Relaxed structures from a DFT study of these cases:
- tetrakis(ethylmethylamido)hafnium adsorbed on a full inhibitor layer of butanal (bound by butanal → C4H8O*; 0.9 per nm²) on amorphous Si3N4 with 4.3 NH2 and 4.3 NH per nm²
- the reaction N-H* + Hf(NEtMe)4 → N-Hf(NEtMe)3* + HNEtMe (Hf(NEtMe)4 = tetrakis(ethylmethylamido)hafnium) at a full inhibitor layer of butanal (bound by butanal → C4H8O*; 0.9 per nm²) on amorphous Si3N4 with 4.3 NH2 and 4.3 NH per nm²
- the reaction N-[C4H8O]* + Hf(NEtMe)4 → N-Hf(NEtMe)3* + [C4H8O]NEtMe* (Hf(NEtMe)4 = tetrakis(ethylmethylamido)hafnium) at a full inhibitor layer of butanal (bound by butanal → C4H8O*; 0.9 per nm²) on amorphous Si3N4 with 4.3 NH2 and 4.3 NH per nm²

They can include metastable forms and reference structures, such as a clean host or a free molecule. Learned potentials proposed many of the starting structures, and made any amorphous part.

A slab (C16H68HfN50OSi31), relaxed in r2SCAN+rVV10 with the first 39 atoms held:
167
Lattice="10.7284 0 0 0.5929 10.8538 0 0 0 27.5" pbc="T T F"
H 2.188 4.547 6
H 5.754 2.33 6.18
H 10.494 4.261 6.169
H 3.997 7.335 6.398
H 6.981 8.052 6.417
H 3.483 2.948 6.589
H 6.258 10.457 6.727
H 5.228 4.859 6.786
Si 1.007 4.577 6.898
H 1.956 8.568 7.009
H 10.335 1.802 7.178
N 3.734 6.919 7.282
Si 5.192 1.868 7.478
N 3.711 2.662 7.536
N 8.811 6.255 7.483
H 2.967 10.382 7.474
N 5.474 0.144 7.553
H 8.732 0.884 7.605
H 11.187 8.916 7.608
N 0.959 6.191 7.706
Si 7.428 7.49 7.714
N 8.138 0.096 7.828
Si 4.791 5.75 7.882
Si 2.231 7.385 7.867
N 10.335 8.554 8.019
N 1.193 3.546 8.275
Si 10.277 6.88 8.401
N 3.258 10.443 8.433
Si 10.619 2.415 8.501
N 6.178 6.616 8.522
Si 6.697 0.455 8.707
N 6.376 2.136 8.839
Si 2.889 3.427 8.774
Si 9.291 9.658 8.783
Si 8.696 4.95 8.914
N 7.897 8.588 8.904
N 9.094 3.269 8.985
N 3.942 4.813 9.137
N 2.371 7.853 9.543
Si 2.219 0.795 9.607
N 0.506 1.107 9.591
Si 3.465 9.262 9.635
Si 7.499 3.035 9.829
N 9.803 5.99 9.781
N 7.272 4.748 9.883
N 3.052 2.259 9.997
N 4.978 8.676 9.967
Si 6.627 8.935 9.997
Si 6.395 6.195 10.212
N 7.132 10.536 10.329
N 9.724 10.4 10.358
Si 3.896 5.102 10.819
N 3.318 10.55 10.816
Si 10.555 0.203 11.022
Si 1.989 7.119 11.146
N 4.983 6.28 11.215
N 6.874 7.645 11.153
N 2.295 5.384 11.321
N 7.812 2.461 11.435
Si 10.044 5.774 11.43
Si 8.429 10.259 11.49
Si 3.645 2.473 11.61
N 4.639 3.803 11.578
Si 4.839 7.962 11.607
N 10.524 4.137 11.752
N 0.398 7.076 11.829
N 3.12 8.052 12.101
N 0.858 9.684 12.11
N 4.756 1.281 12.169
Si 9.459 2.798 12.23
Si 4.352 10.748 12.226
N 10.51 1.403 12.275
N 8.833 8.783 12.315
Si 1.417 4.279 12.389
N 8.683 5.999 12.419
Si 6.466 1.767 12.491
H 5.097 4.027 12.456
N 2.236 2.76 12.597
Si 7.805 7.441 12.614
Si 10.477 8.472 12.619
N 5.231 9.332 12.66
N 7.285 0.296 12.843
H 6.201 9.594 12.811
Si 2.311 9.347 12.989
H 8.515 5.271 13.104
N 2.396 0.075 13.304
Si 1.298 1.44 13.263
H 7.693 0.091 13.741
N 6.272 2.854 13.788
N 9.082 3.251 13.863
H 6.468 6.334 13.883
N 1.181 4.833 14.019
H 7.038 3.433 14.105
N 6.936 7.232 14.061
H 3.957 5.627 14.187
H 0.754 5.744 14.15
H 9.854 3.788 14.252
O 10.431 8.277 14.283
H 5.514 2.763 14.444
H 8.851 2.504 14.506
N 1.991 8.655 14.537
H 1.964 4.729 14.649
H 2.156 7.657 14.587
H 4.358 7.253 14.724
H 6.359 9.407 14.759
H 4.41 0.843 14.891
N 0.837 1.621 14.911
H 11.258 10.042 14.966
H 9.175 6.013 15.056
C 4.114 6.246 15.087
C 0.694 8.958 15.069
H 0.485 2.518 15.216
H 1.557 1.306 15.548
H 3.149 6.319 15.617
H 8.562 9.555 15.563
H 7.19 0.291 15.775
H 4.347 3.782 15.838
N 6.481 9.438 15.77
C 4.54 0.718 15.967
N 5.136 5.719 15.958
H 4.418 9.548 15.993
H 9.372 4.605 16.131
C 9.344 5.704 16.085
C 7.761 10.092 16.079
Hf 6.611 7.105 16.23
H 5.384 1.32 16.305
C 5.291 10.11 16.342
H 10.341 6.062 16.365
H 3.647 1.116 16.456
C 0.569 8.598 16.539
C 4.686 4.509 16.6
H 0.983 7.595 16.698
H 10.239 8.546 16.815
H 6.635 3.629 16.914
N 8.303 6.213 16.96
H 2.355 9.636 17.097
H 3.783 4.726 17.205
H 7.942 10.048 17.154
H 0.9 10.605 17.216
C 1.306 9.607 17.412
H 5.344 9.999 17.423
C 5.74 3.884 17.488
H 3.882 7.264 17.678
H 5.358 2.979 17.964
N 5.893 7.672 18.126
H 6.033 4.583 18.272
H 8.544 4.608 18.287
C 8.496 5.71 18.316
H 10.663 5.924 18.515
C 4.494 7.645 18.5
H 7.732 8.403 18.756
H 4.112 8.65 18.751
H 7.617 5.968 18.904
C 1.217 9.297 18.899
C 9.746 6.227 19.022
H 9.738 7.317 19.078
H 1.584 8.292 19.118
C 6.685 8.428 19.08
H 6.389 9.497 19.089
H 10.913 9.354 19.252
H 4.292 7.01 19.375
H 1.808 10.002 19.488
H 9.789 5.834 20.04
C 6.611 7.94 20.529
H 6.857 6.88 20.608
H 5.615 8.085 20.948
H 7.315 8.5 21.148

A slab (C13H59HfN49OSi31), relaxed in r2SCAN+rVV10 with the first 39 atoms held:
154
Lattice="10.7284 0 0 0.5929 10.8538 0 0 0 27.5" pbc="T T F"
H 2.188 4.547 6
H 5.754 2.33 6.18
H 10.494 4.261 6.169
H 3.997 7.335 6.398
H 6.981 8.052 6.417
H 3.483 2.948 6.589
H 6.258 10.457 6.727
H 5.228 4.859 6.786
Si 1.007 4.577 6.898
H 1.956 8.568 7.009
H 10.335 1.802 7.178
N 3.734 6.919 7.282
Si 5.192 1.868 7.478
N 3.711 2.662 7.536
N 8.811 6.255 7.483
H 2.967 10.382 7.474
N 5.474 0.144 7.553
H 8.732 0.884 7.605
H 11.187 8.916 7.608
N 0.959 6.191 7.706
Si 7.428 7.49 7.714
N 8.138 0.096 7.828
Si 4.791 5.75 7.882
Si 2.231 7.385 7.867
N 10.335 8.554 8.019
N 1.193 3.546 8.275
Si 10.277 6.88 8.401
N 3.258 10.443 8.433
Si 10.619 2.415 8.501
N 6.178 6.616 8.522
Si 6.697 0.455 8.707
N 6.376 2.136 8.839
Si 2.889 3.427 8.774
Si 9.291 9.658 8.783
Si 8.696 4.95 8.914
N 7.897 8.588 8.904
N 9.094 3.269 8.985
N 3.942 4.813 9.137
N 2.371 7.853 9.543
Si 2.229 0.795 9.615
N 0.514 1.107 9.591
Si 3.469 9.264 9.631
Si 7.502 3.03 9.829
N 9.803 5.983 9.788
N 7.272 4.74 9.883
N 3.059 2.26 9.999
N 4.98 8.675 9.978
Si 6.638 8.927 10.015
Si 6.401 6.185 10.201
N 7.127 10.537 10.324
N 9.714 10.427 10.359
Si 3.891 5.108 10.821
N 3.348 10.548 10.821
Si 10.549 0.219 11.021
Si 1.957 7.107 11.13
N 6.944 7.594 11.087
N 4.989 6.284 11.219
N 2.279 5.379 11.302
N 7.817 2.466 11.441
Si 10.032 5.777 11.448
Si 8.419 10.31 11.499
Si 3.656 2.476 11.615
N 4.634 3.815 11.583
Si 4.77 7.956 11.582
N 10.516 4.146 11.798
N 11.104 7.091 11.824
N 3.085 8.024 12.089
N 0.856 9.697 12.096
N 4.772 1.292 12.179
Si 4.396 10.746 12.23
N 10.536 1.414 12.277
Si 9.461 2.789 12.259
N 8.815 8.824 12.321
Si 1.426 4.28 12.398
Si 6.483 1.784 12.515
H 5.103 4.026 12.46
N 8.698 6.029 12.475
N 2.247 2.762 12.602
Si 7.805 7.47 12.555
Si 10.462 8.496 12.614
N 5.28 9.315 12.573
N 7.423 0.404 12.877
Si 2.312 9.351 12.959
H 8.494 5.303 13.15
N 2.426 0.062 13.309
Si 1.32 1.434 13.267
H 5.653 9.16 13.501
H 6.138 6.604 13.744
H 7.858 10.679 13.69
N 6.224 2.9 13.791
N 9.07 3.201 13.906
N 1.252 4.864 14.027
N 6.849 7.308 13.977
H 7.039 3.351 14.189
H 0.816 5.77 14.157
H 9.824 3.748 14.312
O 10.401 8.284 14.279
H 8.892 2.401 14.504
H 5.506 2.689 14.468
H 2.115 7.61 14.481
N 1.97 8.613 14.478
H 2.056 4.774 14.634
H 3.728 6.363 14.848
N 0.87 1.605 14.92
H 0.549 10.014 14.991
C 0.696 8.926 15.056
H 0.518 2.497 15.236
H 9.532 5.686 15.359
H 4.383 7.856 15.522
H 1.59 1.278 15.55
H 8.209 9.478 15.563
H 6.998 10.767 15.581
H 4.383 4.25 15.765
C 4.094 6.826 15.781
Hf 6.819 7.229 16.041
C 7.524 10.038 16.228
C 9.447 5.509 16.432
N 5.194 6.076 16.357
H 3.247 6.923 16.476
C 0.616 8.512 16.51
H 6.771 3.859 16.559
H 9.301 4.428 16.596
H 0.957 7.472 16.595
H 8.527 0.566 16.705
C 4.791 4.726 16.677
H 10.302 8.529 16.841
N 6.564 9.109 16.802
H 10.415 5.775 16.877
H 2.465 9.516 16.872
H 4.982 10.505 16.937
N 8.354 6.281 16.973
C 5.912 3.871 17.234
C 8.376 10.813 17.23
H 5.569 2.844 17.374
H 3.955 4.75 17.396
C 1.491 9.425 17.364
H 1.054 10.43 17.365
C 5.501 9.743 17.544
H 7.173 0.627 17.84
H 4.757 9 17.843
H 8.904 10.128 17.897
H 6.251 4.251 18.198
C 8.244 6.209 18.424
H 5.852 10.236 18.46
H 8.293 5.155 18.74
H 7.245 6.562 18.721
H 2.115 7.938 18.815
C 1.681 8.942 18.794
H 10.3 6.719 18.911
H 9.173 8.079 18.966
C 9.287 7.016 19.185
H 0.733 8.9 19.334
H 2.351 9.603 19.349
H 9.177 6.873 20.263

A slab (C4H36N46OSi31), relaxed in r2SCAN+rVV10 with the first 39 atoms held:
118
Lattice="10.7284 0 0 0.5929 10.8538 0 0 0 27.5" pbc="T T F"
H 2.188 4.547 6
H 5.754 2.33 6.18
H 10.494 4.261 6.169
H 3.997 7.335 6.398
H 6.981 8.052 6.417
H 3.483 2.948 6.589
H 6.258 10.457 6.727
H 5.228 4.859 6.786
Si 1.007 4.577 6.898
H 1.956 8.568 7.009
H 10.335 1.802 7.178
N 3.734 6.919 7.282
Si 5.192 1.868 7.478
N 3.711 2.662 7.536
N 8.811 6.255 7.483
H 2.967 10.382 7.474
N 5.474 0.144 7.553
H 8.732 0.884 7.605
H 11.187 8.916 7.608
N 0.959 6.191 7.706
Si 7.428 7.49 7.714
N 8.138 0.096 7.828
Si 4.791 5.75 7.882
Si 2.231 7.385 7.867
N 10.335 8.554 8.019
N 1.193 3.546 8.275
Si 10.277 6.88 8.401
N 3.258 10.443 8.433
Si 10.619 2.415 8.501
N 6.178 6.616 8.522
Si 6.697 0.455 8.707
N 6.376 2.136 8.839
Si 2.889 3.427 8.774
Si 9.291 9.658 8.783
Si 8.696 4.95 8.914
N 7.897 8.588 8.904
N 9.094 3.269 8.985
N 3.942 4.813 9.137
N 2.371 7.853 9.543
Si 2.24 0.798 9.615
N 0.528 1.119 9.594
Si 3.468 9.265 9.633
Si 7.501 3.028 9.835
N 9.796 5.986 9.79
N 7.274 4.74 9.887
N 3.067 2.263 10.001
N 4.98 8.668 9.96
Si 6.632 8.937 10.012
Si 6.395 6.182 10.203
N 7.132 10.542 10.319
N 9.726 10.46 10.341
Si 3.893 5.096 10.821
N 3.358 10.552 10.82
Si 10.566 0.226 11.016
Si 1.967 7.097 11.124
N 6.91 7.608 11.11
N 4.984 6.276 11.214
N 2.282 5.366 11.3
N 7.814 2.46 11.449
Si 10.029 5.777 11.449
Si 8.437 10.331 11.48
Si 3.658 2.47 11.621
N 4.639 3.808 11.586
Si 4.779 7.951 11.571
N 10.511 4.148 11.804
N 0.386 7.081 11.814
N 3.092 8.018 12.077
N 0.882 9.697 12.082
N 4.77 1.286 12.192
N 8.858 8.828 12.235
Si 4.394 10.738 12.239
N 10.533 1.411 12.283
Si 9.461 2.788 12.269
Si 1.425 4.273 12.398
Si 6.481 1.774 12.526
H 5.104 4.027 12.463
N 8.683 6.038 12.474
Si 7.842 7.507 12.527
N 2.244 2.753 12.604
Si 10.487 8.502 12.58
N 5.263 9.307 12.571
N 7.421 0.388 12.878
Si 2.323 9.33 12.974
H 8.521 5.342 13.191
N 2.422 0.048 13.316
Si 1.319 1.421 13.273
H 5.776 9.168 13.435
H 7.869 10.654 13.688
N 6.226 2.886 13.805
N 9.079 3.212 13.918
N 1.243 4.869 14.023
N 7.011 7.637 14.043
H 0.781 5.766 14.131
H 7.036 3.342 14.205
O 10.388 8.289 14.233
H 9.835 3.764 14.315
H 6.35 6.908 14.283
H 8.9 2.419 14.523
H 5.497 2.683 14.473
H 2.187 7.55 14.461
N 1.98 8.542 14.475
H 2.056 4.824 14.623
H 7.672 7.738 14.807
N 0.866 1.578 14.925
C 0.704 8.801 15.076
H 0.58 9.892 15.144
H 0.473 2.453 15.238
H 1.598 1.285 15.557
H 0.732 7.111 16.383
C 0.554 8.193 16.455
H 10.242 8.32 16.771
H 2.526 8.666 17.154
C 1.493 8.824 17.474
H 1.335 9.909 17.47
H 1.447 7.2 18.914
C 1.284 8.28 18.881
H 10.993 8.468 19.227
H 1.968 8.743 19.594

A slab (C16H68HfN50OSi31), relaxed in r2SCAN+rVV10 with the first 39 atoms held:
167
Lattice="10.7284 0 0 0.5929 10.8538 0 0 0 27.5" pbc="T T F"
H 2.188 4.547 6
H 5.754 2.33 6.18
H 10.494 4.261 6.169
H 3.997 7.335 6.398
H 6.981 8.052 6.417
H 3.483 2.948 6.589
H 6.258 10.457 6.727
H 5.228 4.859 6.786
Si 1.007 4.577 6.898
H 1.956 8.568 7.009
H 10.335 1.802 7.178
N 3.734 6.919 7.282
Si 5.192 1.868 7.478
N 3.711 2.662 7.536
N 8.811 6.255 7.483
H 2.967 10.382 7.474
N 5.474 0.144 7.553
H 8.732 0.884 7.605
H 11.187 8.916 7.608
N 0.959 6.191 7.706
Si 7.428 7.49 7.714
N 8.138 0.096 7.828
Si 4.791 5.75 7.882
Si 2.231 7.385 7.867
N 10.335 8.554 8.019
N 1.193 3.546 8.275
Si 10.277 6.88 8.401
N 3.258 10.443 8.433
Si 10.619 2.415 8.501
N 6.178 6.616 8.522
Si 6.697 0.455 8.707
N 6.376 2.136 8.839
Si 2.889 3.427 8.774
Si 9.291 9.658 8.783
Si 8.696 4.95 8.914
N 7.897 8.588 8.904
N 9.094 3.269 8.985
N 3.942 4.813 9.137
N 2.371 7.853 9.543
Si 2.218 0.804 9.604
N 0.511 1.122 9.606
Si 3.445 9.27 9.648
Si 7.501 3.033 9.832
N 9.796 6.001 9.795
N 7.275 4.748 9.892
N 3.059 2.264 9.997
N 4.969 8.693 9.956
Si 6.617 8.943 9.983
Si 6.386 6.189 10.202
N 7.15 10.535 10.317
N 9.765 10.397 10.353
Si 3.889 5.096 10.822
N 3.289 10.564 10.826
Si 10.59 0.183 11.059
Si 1.981 7.115 11.145
N 6.874 7.642 11.121
N 4.974 6.282 11.194
N 2.285 5.373 11.318
N 7.807 2.462 11.443
Si 10.035 5.776 11.451
Si 8.455 10.257 11.463
Si 3.644 2.463 11.615
N 4.631 3.803 11.6
Si 4.806 7.959 11.582
N 10.504 4.129 11.749
N 0.402 7.064 11.873
N 3.106 8.064 12.056
N 4.746 1.259 12.156
Si 9.452 2.79 12.246
N 0.87 9.675 12.234
Si 4.335 10.729 12.239
N 10.51 1.394 12.303
N 8.87 8.776 12.256
Si 1.404 4.258 12.379
Si 6.456 1.736 12.481
H 5.072 4.046 12.481
N 8.699 6.024 12.487
Si 7.817 7.464 12.534
N 2.228 2.74 12.601
N 5.23 9.309 12.64
Si 10.485 8.462 12.665
N 7.286 0.271 12.81
H 6.185 9.591 12.847
H 8.416 5.243 13.068
Si 2.346 9.29 13.117
N 2.412 0.049 13.348
Si 1.305 1.411 13.289
H 7.716 0.111 13.705
N 6.264 2.76 13.825
N 9.07 3.269 13.879
N 1.126 4.834 13.999
N 6.901 7.354 13.962
H 6.998 3.375 14.145
H 0.662 5.735 14.05
H 6.129 7.944 14.229
H 9.858 3.784 14.268
O 10.386 8.134 14.315
H 5.477 2.672 14.445
H 3.527 6.178 14.399
H 1.862 7.599 14.436
H 8.817 2.526 14.519
H 1.914 4.826 14.631
N 2.296 8.507 14.615
H 5.214 5.848 14.687
H 8.336 9.281 14.715
H 3.771 3.776 14.83
H 7.346 6.932 14.763
N 0.859 1.587 14.943
H 4.787 9.361 15.111
C 4.231 5.876 15.179
H 10.932 9.933 15.162
H 0.549 2.495 15.26
H 4.525 0.189 15.401
H 7.168 0.476 15.418
C 10.318 9.055 15.392
H 1.584 1.235 15.558
C 8.856 9.495 15.647
H 8.876 0.723 15.7
C 3.911 4.461 15.672
H 10.582 6.446 15.883
C 5.037 10.07 15.903
C 8.013 0.124 16.017
N 4.209 6.879 16.23
H 4.711 4.065 16.301
H 2.998 4.438 16.274
H 6.025 9.799 16.306
H 8.375 8.839 16.379
Hf 2.867 8.393 16.623
N 10.964 8.396 16.589
H 6.276 6.786 16.696
C 10.431 7.039 16.78
H 4.725 1.709 16.927
N 4.013 10.059 16.944
H 9.356 7.046 17.013
H 10.44 0.341 17.069
H 2.988 1.936 17.134
C 5.288 6.702 17.182
C 7.643 0.464 17.461
H 7.224 1.472 17.507
C 3.895 1.568 17.62
H 10.96 6.586 17.614
H 5.266 5.727 17.688
H 1.758 10.435 17.651
C 10.712 9.166 17.825
C 0.68 10.514 17.833
H 7.47 10.634 17.834
H 2.362 5.574 17.915
C 3.741 0.108 18.033
H 5.242 7.467 17.963
H 9.637 9.281 17.993
H 8.482 0.435 18.152
H 4.088 2.193 18.496
N 2.511 7.545 18.542
H 5.262 10.637 18.534
H 11.101 8.552 18.636
H 2.955 0.053 18.789
H 10.7 0.133 18.81
C 2.496 6.126 18.849
H 3.478 5.809 19.248
H 2.756 9.386 19.531
H 0.433 5.998 19.579
C 2.63 8.326 19.754
H 1.426 4.572 19.904
C 1.436 5.663 19.854
H 3.503 8.02 20.356
H 1.752 8.254 20.418
H 1.642 6.034 20.859

A slab (C16H68HfN50OSi31), relaxed in r2SCAN+rVV10 with the first 39 atoms held:
167
Lattice="10.7284 0 0 0.5929 10.8538 0 0 0 27.5" pbc="T T F"
H 2.188 4.547 6
H 5.754 2.33 6.18
H 10.494 4.261 6.169
H 3.997 7.335 6.398
H 6.981 8.052 6.417
H 3.483 2.948 6.589
H 6.258 10.457 6.727
H 5.228 4.859 6.786
Si 1.007 4.577 6.898
H 1.956 8.568 7.009
H 10.335 1.802 7.178
N 3.734 6.919 7.282
Si 5.192 1.868 7.478
N 3.711 2.662 7.536
N 8.811 6.255 7.483
H 2.967 10.382 7.474
N 5.474 0.144 7.553
H 8.732 0.884 7.605
H 11.187 8.916 7.608
N 0.959 6.191 7.706
Si 7.428 7.49 7.714
N 8.138 0.096 7.828
Si 4.791 5.75 7.882
Si 2.231 7.385 7.867
N 10.335 8.554 8.019
N 1.193 3.546 8.275
Si 10.277 6.88 8.401
N 3.258 10.443 8.433
Si 10.619 2.415 8.501
N 6.178 6.616 8.522
Si 6.697 0.455 8.707
N 6.376 2.136 8.839
Si 2.889 3.427 8.774
Si 9.291 9.658 8.783
Si 8.696 4.95 8.914
N 7.897 8.588 8.904
N 9.094 3.269 8.985
N 3.942 4.813 9.137
N 2.371 7.853 9.543
Si 2.218 0.804 9.604
N 0.513 1.126 9.609
Si 3.442 9.271 9.647
Si 7.502 3.033 9.832
N 9.8 5.993 9.79
N 7.273 4.748 9.889
N 3.061 2.263 9.996
N 4.964 8.696 9.96
Si 6.614 8.943 9.982
Si 6.382 6.187 10.203
N 9.773 10.407 10.348
N 7.15 10.536 10.311
Si 3.89 5.09 10.823
N 3.28 10.562 10.828
Si 10.597 0.184 11.064
Si 1.985 7.112 11.148
N 6.858 7.644 11.124
N 4.969 6.279 11.196
N 2.288 5.37 11.322
N 7.812 2.462 11.442
Si 10.04 5.768 11.445
Si 8.457 10.26 11.451
Si 3.647 2.459 11.614
N 4.636 3.796 11.596
Si 4.805 7.957 11.586
N 10.513 4.126 11.758
N 0.404 7.06 11.858
N 3.101 8.059 12.076
N 4.746 1.252 12.153
N 8.871 8.771 12.208
Si 4.332 10.722 12.238
N 10.516 1.391 12.312
Si 9.457 2.788 12.251
N 0.867 9.668 12.258
Si 1.411 4.259 12.39
Si 6.458 1.731 12.473
H 5.078 4.034 12.478
N 8.696 6.022 12.464
Si 7.821 7.468 12.524
N 2.234 2.737 12.605
Si 10.472 8.452 12.64
N 5.221 9.301 12.649
N 7.286 0.266 12.799
H 6.175 9.564 12.881
H 8.419 5.255 13.066
Si 2.34 9.28 13.141
Si 1.312 1.409 13.296
N 2.415 0.04 13.354
H 7.71 0.102 13.695
N 6.268 2.764 13.81
N 9.077 3.266 13.886
N 1.152 4.839 14.012
N 6.978 7.408 13.982
H 7.019 3.358 14.133
H 0.707 5.749 14.081
H 3.699 6.124 14.23
H 9.861 3.793 14.269
H 5.363 5.58 14.337
H 6.089 7.789 14.27
O 10.337 8.093 14.272
H 8.842 2.519 14.529
H 5.519 2.63 14.467
H 1.947 4.811 14.635
H 1.586 7.794 14.679
N 2.293 8.531 14.686
H 8.286 9.409 14.674
H 7.461 6.989 14.761
H 3.759 3.734 14.852
C 4.464 5.787 14.939
N 0.882 1.608 14.953
H 5.182 9.768 15.03
H 7.444 0.729 15.348
H 0.578 2.525 15.252
H 10.983 9.75 15.292
C 10.24 8.955 15.408
H 4.285 0.572 15.494
H 9.18 0.7 15.592
H 1.622 1.282 15.564
C 4.03 4.479 15.607
C 8.842 9.594 15.591
H 9.819 6.374 15.782
C 8.238 0.249 15.929
N 4.739 6.883 15.861
C 5.19 10.448 15.886
H 4.832 4.06 16.22
H 6.225 10.531 16.238
H 3.17 4.622 16.265
H 6.63 6.051 16.319
Hf 3.309 8.249 16.446
H 8.275 9.05 16.353
N 10.671 8.133 16.555
C 9.824 6.951 16.707
C 5.78 6.547 16.815
N 4.321 9.949 16.941
H 8.784 7.201 16.972
H 11.289 10.851 17.05
H 3.818 1.876 17.22
H 6.166 7.451 17.3
C 7.961 0.646 17.38
H 7.732 1.714 17.437
H 1.447 5.765 17.384
H 10.217 6.33 17.509
H 5.449 5.863 17.609
H 2.212 1.323 17.715
H 1.87 9.868 17.675
H 7.096 0.108 17.773
C 10.664 8.886 17.811
C 0.815 10.12 17.816
H 8.798 0.458 18.049
C 3.27 1.327 17.987
N 2.714 7.219 18.149
H 9.634 9.157 18.098
C 4.384 10.753 18.148
H 2.818 5.13 18.287
C 2.058 5.934 18.278
H 5.425 10.798 18.511
H 11.039 8.206 18.576
H 0.751 10.609 18.791
H 3.375 1.878 18.925
H 3.805 10.261 18.935
H 4.378 8.211 18.998
C 3.619 7.466 19.263
H 0.731 4.751 19.508
C 1.203 5.737 19.53
H 0.416 6.487 19.62
H 4.164 6.556 19.558
H 3.106 7.846 20.159
H 1.815 5.786 20.433
